Relaxed structures from a DFT study of interstitial Al at the Frank partial of vacancy type in Si (Fd-3m)

They can include metastable forms and reference structures, such as a clean host or a free molecule. Learned potentials proposed many of the starting structures, and made any amorphous part.

Carriers that the clean core traps (Si616, charge -2), relaxed in r2SCAN:
616
Lattice="21.269 -20.057 -2.2998 19.0102 20.057 1.6686 0 0 15.3992" pbc="T T T"
Si 31.871 -7.039 -0.557
Si 34.041 -6.029 -0.59
Si 34.06 -3.637 -0.616
Si 29.603 -3.133 -0.612
Si 36.29 -2.776 -0.625
Si 23.004 -13.388 -0.361
Si 23.042 -11.035 -0.365
Si 29.725 -10.603 -0.446
Si 25.271 -10.168 -0.394
Si 25.311 -7.808 -0.393
Si 20.749 -7.299 -0.356
Si 27.499 -6.801 -0.433
Si 27.531 -4.422 -0.419
Si 22.943 -4.219 -0.359
Si 18.592 -1.134 -0.363
Si 18.444 -17.271 -0.34
Si 20.716 -16.522 -0.348
Si 20.748 -14.172 -0.341
Si 16.189 -13.319 -0.304
Si 16.206 -10.957 -0.295
Si 18.489 -10.339 -0.329
Si 18.507 -8.02 -0.335
Si 14.021 -6.881 -0.293
Si 20.739 -4.991 -0.35
Si 14.036 -4.547 -0.327
Si 16.342 -4.167 -0.342
Si 22.759 -1.939 -0.287
Si 11.762 -9.718 -0.197
Si 11.731 -7.331 -0.164
Si 24.868 -1.118 -0.214
Si 7.359 -6.061 -0.085
Si 24.834 1.148 -0.118
Si 7.391 -3.644 -0.043
Si 9.659 -2.891 -0.047
Si 2.818 -0.388 0.042
Si 27.112 1.381 0.04
Si 7.304 0.432 0.13
Si 9.54 -0.353 0.244
Si 30.743 0.369 1.075
Si 32.979 -0.417 1.189
Si 30.751 -3.879 1.319
Si 32.925 -2.851 1.306
Si 13.173 -1.366 1.279
Si 39.707 -0.378 1.302
Si 37.463 0.403 1.277
Si 30.731 -6.305 1.369
Si 15.451 -1.133 1.438
Si 30.624 2.907 1.366
Si 32.892 3.66 1.362
Si 32.925 6.077 1.404
Si 26.373 -13.266 1.537
Si 26.412 -10.891 1.526
Si 28.587 -9.885 1.485
Si 28.636 -7.497 1.48
Si 24.144 -7.143 1.54
Si 26.331 -3.864 1.53
Si 15.417 1.133 1.534
Si 28.554 7.349 1.484
Si 28.523 9.736 1.517
Si 21.863 -17.288 1.575
Si 24.119 -16.495 1.568
Si 17.325 -14.119 1.612
Si 24.147 -14.133 1.561
Si 19.602 -13.42 1.588
Si 19.634 -11.081 1.591
Si 21.89 -10.317 1.565
Si 15.113 -10.095 1.638
Si 21.913 -7.984 1.564
Si 15.112 -7.75 1.627
Si 17.403 -7.241 1.593
Si 17.422 -4.942 1.584
Si 24.14 -4.814 1.556
Si 19.642 -4.227 1.579
Si 12.964 -3.655 1.596
Si 19.607 -1.92 1.571
Si 21.751 -1.152 1.633
Si 17.526 1.954 1.608
Si 26.249 4.563 1.647
Si 26.264 6.898 1.612
Si 21.796 10.355 1.649
Si 24.079 10.973 1.614
Si 24.095 13.335 1.623
Si 12.839 -10.648 1.71
Si 26.077 -1.577 1.716
Si 21.692 1.149 1.684
Si 17.343 4.234 1.68
Si 23.942 4.183 1.662
Si 12.754 4.436 1.74
Si 19.547 5.006 1.67
Si 19.537 7.314 1.676
Si 14.975 7.822 1.714
Si 21.779 8.036 1.655
Si 15.013 10.181 1.714
Si 17.243 11.05 1.685
Si 17.279 13.402 1.68
Si 19.535 14.187 1.661
Si 19.566 16.536 1.667
Si 21.837 17.286 1.66
Si 8.415 -7.004 1.824
Si 10.66 -6.374 1.786
Si 10.66 -3.956 1.836
Si 23.836 1.912 1.786
Si 12.786 6.814 1.754
Si 10.559 10.615 1.767
Si 3.977 -3.559 1.909
Si 6.246 -2.811 1.899
Si 3.991 2.791 1.944
Si 10.681 3.147 1.933
Si 6.223 3.65 1.935
Si 6.242 6.042 1.91
Si 8.412 7.051 1.878
Si 6.191 -0.399 2.03
Si 27.688 0.133 2.024
Si 3.955 0.399 1.979
Si 10.555 0.679 2.226
Si 29.729 -0.665 2.942
Si 12.596 -0.117 3.146
Si 34.091 0.414 3.14
Si 34.059 -3.636 3.234
Si 29.603 -3.133 3.237
Si 36.29 -2.776 3.225
Si 36.326 -0.385 3.19
Si 31.872 -7.039 3.293
Si 34.041 -6.029 3.26
Si 34.036 2.826 3.27
Si 36.305 3.575 3.26
Si 29.624 3.973 3.333
Si 31.869 7.021 3.345
Si 29.725 -10.603 3.404
Si 27.499 -6.801 3.417
Si 27.531 -4.422 3.43
Si 16.448 -1.897 3.383
Si 29.625 6.391 3.383
Si 18.444 -17.271 3.509
Si 20.716 -16.522 3.502
Si 20.748 -14.172 3.508
Si 23.004 -13.388 3.489
Si 16.189 -13.319 3.546
Si 23.041 -11.036 3.485
Si 18.489 -10.339 3.521
Si 25.271 -10.168 3.456
Si 18.507 -8.02 3.515
Si 25.31 -7.808 3.457
Si 20.749 -7.299 3.494
Si 20.739 -4.991 3.5
Si 14.036 -4.547 3.523
Si 16.342 -4.168 3.508
Si 22.943 -4.219 3.491
Si 18.592 -1.135 3.487
Si 18.533 1.167 3.537
Si 14.208 1.592 3.454
Si 25.174 7.766 3.543
Si 25.172 10.111 3.531
Si 27.446 10.666 3.46
Si 16.206 -10.957 3.555
Si 14.021 -6.882 3.557
Si 22.758 -1.939 3.563
Si 24.867 -1.118 3.636
Si 20.677 1.934 3.599
Si 27.32 3.671 3.573
Si 13.954 3.879 3.64
Si 20.643 4.241 3.592
Si 16.146 4.829 3.615
Si 22.863 4.958 3.586
Si 16.142 7.158 3.631
Si 22.883 7.256 3.577
Si 18.372 7.998 3.606
Si 18.394 10.332 3.605
Si 13.872 10.904 3.645
Si 20.651 11.096 3.579
Si 13.911 13.279 3.632
Si 20.681 13.435 3.581
Si 16.136 14.147 3.608
Si 22.959 14.135 3.557
Si 16.163 16.509 3.6
Si 18.418 17.303 3.594
Si 11.762 -9.718 3.652
Si 11.731 -7.331 3.685
Si 24.833 1.148 3.732
Si 11.649 7.51 3.691
Si 11.698 9.897 3.686
Si 7.359 -6.06 3.765
Si 7.391 -3.643 3.807
Si 9.659 -2.891 3.803
Si 9.553 6.318 3.801
Si 2.818 -0.388 3.892
Si 0.574 0.392 3.867
Si 27.11 1.382 3.891
Si 7.358 2.865 3.863
Si 9.533 3.892 3.851
Si 7.304 0.432 3.98
Si 9.54 -0.353 4.094
Si 30.742 0.369 4.925
Si 32.978 -0.417 5.039
Si 13.173 -1.366 5.129
Si 37.463 0.403 5.127
Si 30.731 -6.305 5.218
Si 30.75 -3.878 5.169
Si 32.925 -2.851 5.156
Si 39.707 -0.378 5.152
Si 30.624 2.907 5.216
Si 32.892 3.66 5.212
Si 28.587 -9.884 5.335
Si 28.636 -7.496 5.329
Si 15.451 -1.133 5.287
Si 32.925 6.077 5.254
Si 28.554 7.349 5.333
Si 21.863 -17.288 5.424
Si 24.119 -16.495 5.418
Si 24.147 -14.133 5.41
Si 19.602 -13.42 5.438
Si 26.373 -13.266 5.387
Si 19.634 -11.081 5.441
Si 26.412 -10.891 5.376
Si 21.89 -10.317 5.415
Si 21.913 -7.984 5.414
Si 17.403 -7.241 5.443
Si 24.144 -7.143 5.389
Si 17.422 -4.942 5.434
Si 24.14 -4.814 5.405
Si 19.642 -4.227 5.428
Si 26.331 -3.864 5.38
Si 12.964 -3.655 5.446
Si 19.607 -1.92 5.421
Si 15.417 1.133 5.384
Si 28.524 9.736 5.366
Si 17.325 -14.119 5.462
Si 15.113 -10.095 5.488
Si 15.112 -7.75 5.477
Si 21.751 -1.152 5.483
Si 21.692 1.149 5.533
Si 17.526 1.954 5.458
Si 17.343 4.234 5.53
Si 23.942 4.183 5.512
Si 26.249 4.564 5.497
Si 19.547 5.006 5.52
Si 26.264 6.898 5.462
Si 19.537 7.314 5.526
Si 21.779 8.036 5.505
Si 21.796 10.355 5.498
Si 17.243 11.05 5.534
Si 24.079 10.973 5.464
Si 24.095 13.335 5.473
Si 17.279 13.402 5.53
Si 19.535 14.187 5.51
Si 19.566 16.536 5.517
Si 21.837 17.286 5.509
Si 12.839 -10.648 5.559
Si 10.66 -6.374 5.635
Si 26.077 -1.577 5.566
Si 23.835 1.912 5.636
Si 12.754 4.436 5.59
Si 12.786 6.814 5.604
Si 14.974 7.822 5.564
Si 15.013 10.181 5.564
Si 10.56 10.616 5.617
Si 8.415 -7.004 5.674
Si 10.66 -3.956 5.686
Si 6.246 -2.811 5.749
Si 8.412 7.051 5.728
Si 3.977 -3.559 5.759
Si 3.955 0.399 5.829
Si 3.992 2.791 5.793
Si 10.681 3.147 5.782
Si 6.223 3.65 5.785
Si 6.242 6.042 5.76
Si 6.191 -0.398 5.879
Si 27.688 0.133 5.873
Si 10.555 0.679 6.076
Si 29.728 -0.665 6.792
Si 36.326 -0.385 7.04
Si 12.596 -0.117 6.996
Si 34.09 0.413 6.989
Si 31.871 -7.038 7.142
Si 34.041 -6.028 7.11
Si 34.059 -3.636 7.084
Si 29.603 -3.132 7.087
Si 36.29 -2.776 7.075
Si 34.036 2.826 7.119
Si 36.305 3.575 7.109
Si 16.449 -1.897 7.233
Si 29.624 3.973 7.183
Si 29.625 6.391 7.233
Si 31.869 7.021 7.195
Si 23.004 -13.388 7.338
Si 23.042 -11.035 7.335
Si 29.725 -10.603 7.254
Si 25.271 -10.168 7.306
Si 25.31 -7.808 7.306
Si 20.749 -7.299 7.344
Si 27.499 -6.8 7.267
Si 20.739 -4.991 7.35
Si 27.531 -4.421 7.28
Si 22.943 -4.219 7.34
Si 18.592 -1.134 7.337
Si 14.208 1.592 7.304
Si 27.446 10.666 7.309
Si 18.444 -17.271 7.359
Si 20.716 -16.522 7.352
Si 20.748 -14.172 7.358
Si 16.189 -13.319 7.395
Si 16.206 -10.957 7.405
Si 18.489 -10.339 7.371
Si 18.507 -8.02 7.365
Si 14.021 -6.882 7.407
Si 14.036 -4.547 7.373
Si 16.342 -4.168 7.358
Si 22.758 -1.939 7.412
Si 18.533 1.167 7.387
Si 20.677 1.935 7.449
Si 27.32 3.671 7.423
Si 20.643 4.242 7.442
Si 22.863 4.958 7.436
Si 22.883 7.257 7.426
Si 25.174 7.767 7.393
Si 25.172 10.111 7.381
Si 20.651 11.096 7.429
Si 20.681 13.435 7.431
Si 22.959 14.135 7.407
Si 18.418 17.303 7.444
Si 11.762 -9.718 7.502
Si 11.731 -7.331 7.535
Si 24.867 -1.118 7.486
Si 13.954 3.879 7.49
Si 16.146 4.829 7.465
Si 16.142 7.158 7.481
Si 11.649 7.51 7.541
Si 18.373 7.998 7.455
Si 11.698 9.897 7.535
Si 18.394 10.332 7.454
Si 13.872 10.904 7.494
Si 13.91 13.279 7.482
Si 16.136 14.147 7.458
Si 16.163 16.509 7.45
Si 7.359 -6.06 7.615
Si 24.832 1.148 7.582
Si 7.391 -3.644 7.657
Si 9.659 -2.891 7.653
Si 2.818 -0.388 7.742
Si 0.574 0.392 7.716
Si 27.11 1.382 7.74
Si 7.358 2.865 7.713
Si 9.533 3.892 7.701
Si 9.553 6.318 7.651
Si 7.304 0.432 7.83
Si 9.54 -0.353 7.944
Si 30.742 0.369 8.775
Si 32.978 -0.417 8.889
Si 30.75 -3.879 9.018
Si 32.924 -2.851 9.006
Si 13.173 -1.366 8.979
Si 39.707 -0.378 9.002
Si 37.463 0.403 8.976
Si 30.731 -6.305 9.068
Si 15.451 -1.133 9.137
Si 30.624 2.907 9.065
Si 32.892 3.66 9.061
Si 32.925 6.077 9.103
Si 26.373 -13.266 9.237
Si 26.412 -10.891 9.225
Si 28.587 -9.884 9.185
Si 28.636 -7.497 9.179
Si 24.144 -7.143 9.239
Si 26.332 -3.864 9.23
Si 15.417 1.133 9.233
Si 28.554 7.349 9.183
Si 28.524 9.736 9.216
Si 21.863 -17.288 9.274
Si 24.119 -16.495 9.268
Si 17.325 -14.119 9.312
Si 24.147 -14.133 9.26
Si 19.603 -13.42 9.288
Si 19.634 -11.081 9.29
Si 21.89 -10.317 9.265
Si 15.113 -10.094 9.338
Si 21.913 -7.984 9.264
Si 15.112 -7.75 9.326
Si 17.403 -7.241 9.293
Si 17.422 -4.942 9.283
Si 24.14 -4.814 9.255
Si 19.642 -4.227 9.278
Si 12.964 -3.655 9.296
Si 19.607 -1.92 9.271
Si 21.751 -1.152 9.333
Si 17.526 1.954 9.308
Si 26.249 4.564 9.347
Si 26.265 6.898 9.312
Si 21.796 10.355 9.348
Si 24.079 10.973 9.314
Si 24.095 13.335 9.323
Si 12.839 -10.648 9.409
Si 26.077 -1.577 9.415
Si 21.692 1.149 9.383
Si 17.343 4.234 9.38
Si 23.943 4.183 9.362
Si 12.754 4.436 9.44
Si 19.547 5.006 9.37
Si 19.537 7.314 9.376
Si 14.975 7.822 9.414
Si 21.779 8.036 9.354
Si 15.013 10.182 9.414
Si 17.243 11.05 9.384
Si 17.279 13.402 9.38
Si 19.535 14.187 9.36
Si 19.566 16.536 9.366
Si 21.837 17.286 9.359
Si 8.415 -7.004 9.524
Si 10.66 -6.374 9.485
Si 10.66 -3.956 9.536
Si 23.835 1.912 9.486
Si 12.786 6.814 9.453
Si 10.559 10.616 9.467
Si 3.977 -3.559 9.609
Si 6.246 -2.811 9.599
Si 3.991 2.791 9.643
Si 10.681 3.147 9.632
Si 6.223 3.65 9.635
Si 6.242 6.042 9.61
Si 8.412 7.051 9.577
Si 6.191 -0.398 9.729
Si 27.688 0.133 9.723
Si 3.955 0.399 9.679
Si 10.556 0.679 9.926
Si 29.729 -0.665 10.642
Si 12.597 -0.117 10.846
Si 34.091 0.414 10.839
Si 34.059 -3.636 10.934
Si 29.603 -3.132 10.937
Si 36.29 -2.776 10.925
Si 36.326 -0.385 10.889
Si 31.872 -7.038 10.992
Si 34.041 -6.028 10.959
Si 34.036 2.827 10.969
Si 36.305 3.575 10.959
Si 29.624 3.973 11.033
Si 31.87 7.021 11.045
Si 29.725 -10.603 11.103
Si 27.499 -6.801 11.117
Si 27.531 -4.422 11.13
Si 16.449 -1.897 11.083
Si 29.625 6.391 11.083
Si 18.444 -17.271 11.209
Si 20.716 -16.522 11.202
Si 20.748 -14.172 11.208
Si 23.004 -13.388 11.188
Si 16.189 -13.319 11.245
Si 23.042 -11.036 11.185
Si 18.489 -10.339 11.221
Si 25.271 -10.168 11.156
Si 18.507 -8.02 11.215
Si 25.31 -7.808 11.156
Si 20.749 -7.299 11.194
Si 20.739 -4.991 11.2
Si 14.036 -4.547 11.222
Si 16.342 -4.167 11.208
Si 22.943 -4.219 11.19
Si 18.593 -1.134 11.186
Si 18.534 1.167 11.236
Si 14.209 1.592 11.154
Si 25.174 7.766 11.242
Si 25.172 10.111 11.231
Si 27.446 10.666 11.159
Si 16.206 -10.957 11.255
Si 14.021 -6.882 11.257
Si 22.759 -1.939 11.262
Si 24.868 -1.118 11.335
Si 20.678 1.935 11.299
Si 27.32 3.671 11.273
Si 13.954 3.879 11.34
Si 20.643 4.242 11.292
Si 16.146 4.829 11.315
Si 22.863 4.958 11.286
Si 16.142 7.158 11.331
Si 22.883 7.257 11.276
Si 18.372 7.998 11.305
Si 18.394 10.332 11.304
Si 13.873 10.904 11.344
Si 20.651 11.096 11.278
Si 13.911 13.279 11.332
Si 20.681 13.435 11.28
Si 16.136 14.147 11.308
Si 22.959 14.135 11.256
Si 16.163 16.509 11.3
Si 18.418 17.303 11.294
Si 11.762 -9.718 11.352
Si 11.731 -7.331 11.385
Si 24.834 1.148 11.432
Si 11.649 7.51 11.391
Si 11.698 9.898 11.385
Si 7.359 -6.06 11.465
Si 7.391 -3.643 11.507
Si 9.659 -2.891 11.503
Si 9.553 6.319 11.501
Si 2.818 -0.388 11.592
Si 0.574 0.392 11.566
Si 27.111 1.382 11.59
Si 7.358 2.865 11.563
Si 9.533 3.892 11.551
Si 7.304 0.432 11.68
Si 9.54 -0.353 11.793
Si 30.743 0.369 12.625
Si 32.979 -0.417 12.739
Si 13.173 -1.366 12.828
Si 37.463 0.403 12.826
Si 30.731 -6.305 12.918
Si 30.75 -3.878 12.868
Si 32.925 -2.851 12.855
Si 39.707 -0.378 12.852
Si 30.625 2.907 12.915
Si 32.892 3.66 12.911
Si 28.587 -9.884 13.035
Si 28.636 -7.497 13.029
Si 15.451 -1.133 12.987
Si 32.925 6.077 12.953
Si 28.554 7.348 13.033
Si 21.863 -17.288 13.124
Si 24.119 -16.495 13.118
Si 24.147 -14.133 13.11
Si 19.603 -13.42 13.138
Si 26.373 -13.266 13.087
Si 19.634 -11.081 13.14
Si 26.412 -10.891 13.075
Si 21.89 -10.317 13.114
Si 21.913 -7.984 13.114
Si 17.403 -7.241 13.143
Si 24.144 -7.143 13.089
Si 17.422 -4.942 13.133
Si 24.14 -4.814 13.105
Si 19.642 -4.226 13.128
Si 26.332 -3.864 13.08
Si 12.965 -3.655 13.146
Si 19.607 -1.919 13.121
Si 15.418 1.133 13.083
Si 28.524 9.736 13.066
Si 17.325 -14.119 13.162
Si 15.113 -10.094 13.188
Si 15.112 -7.75 13.176
Si 21.752 -1.152 13.183
Si 21.693 1.149 13.233
Si 17.527 1.954 13.157
Si 17.343 4.234 13.23
Si 23.943 4.183 13.211
Si 26.249 4.563 13.196
Si 19.547 5.007 13.22
Si 26.264 6.898 13.162
Si 19.537 7.314 13.225
Si 21.779 8.036 13.204
Si 21.796 10.355 13.198
Si 17.243 11.05 13.234
Si 24.079 10.973 13.164
Si 24.095 13.335 13.173
Si 17.279 13.402 13.23
Si 19.535 14.187 13.21
Si 19.566 16.536 13.216
Si 21.837 17.286 13.209
Si 12.839 -10.648 13.259
Si 10.66 -6.374 13.335
Si 26.078 -1.577 13.265
Si 23.836 1.912 13.336
Si 12.754 4.436 13.289
Si 12.785 6.814 13.303
Si 14.974 7.822 13.264
Si 15.013 10.182 13.264
Si 10.56 10.616 13.317
Si 8.415 -7.004 13.373
Si 10.66 -3.956 13.386
Si 6.246 -2.811 13.449
Si 8.412 7.051 13.427
Si 3.977 -3.559 13.459
Si 3.955 0.399 13.529
Si 3.992 2.791 13.493
Si 10.681 3.147 13.482
Si 6.223 3.65 13.484
Si 6.242 6.042 13.459
Si 6.191 -0.399 13.579
Si 27.689 0.132 13.573
Si 10.556 0.679 13.776
Si 29.729 -0.665 14.492
Si 36.326 -0.385 14.739
Si 12.596 -0.117 14.695
Si 34.091 0.414 14.689
Si 34.037 2.826 14.819
Si 36.306 3.575 14.809
Si 16.449 -1.897 14.933
Si 29.624 3.972 14.882
Si 29.625 6.391 14.933
Si 31.869 7.021 14.895
Si 14.209 1.592 15.003
Si 27.446 10.665 15.009
Si 18.534 1.167 15.086
Si 20.678 1.935 15.149
Si 27.32 3.67 15.123
Si 20.643 4.242 15.141
Si 22.863 4.958 15.136
Si 22.883 7.256 15.126
Si 25.174 7.766 15.092
Si 25.172 10.111 15.08
Si 20.651 11.096 15.128
Si 20.681 13.435 15.13
Si 22.959 14.135 15.106
Si 16.163 16.509 15.15
Si 18.418 17.302 15.144
Si 13.954 3.879 15.19
Si 16.146 4.829 15.165
Si 16.142 7.158 15.181
Si 11.649 7.51 15.241
Si 18.372 7.998 15.155
Si 11.698 9.897 15.235
Si 18.394 10.332 15.154
Si 13.872 10.904 15.194
Si 13.91 13.279 15.182
Si 16.136 14.147 15.158
Si 0.574 0.392 15.416
Si 7.358 2.865 15.413
Si 9.533 3.892 15.4
Si 9.553 6.318 15.351
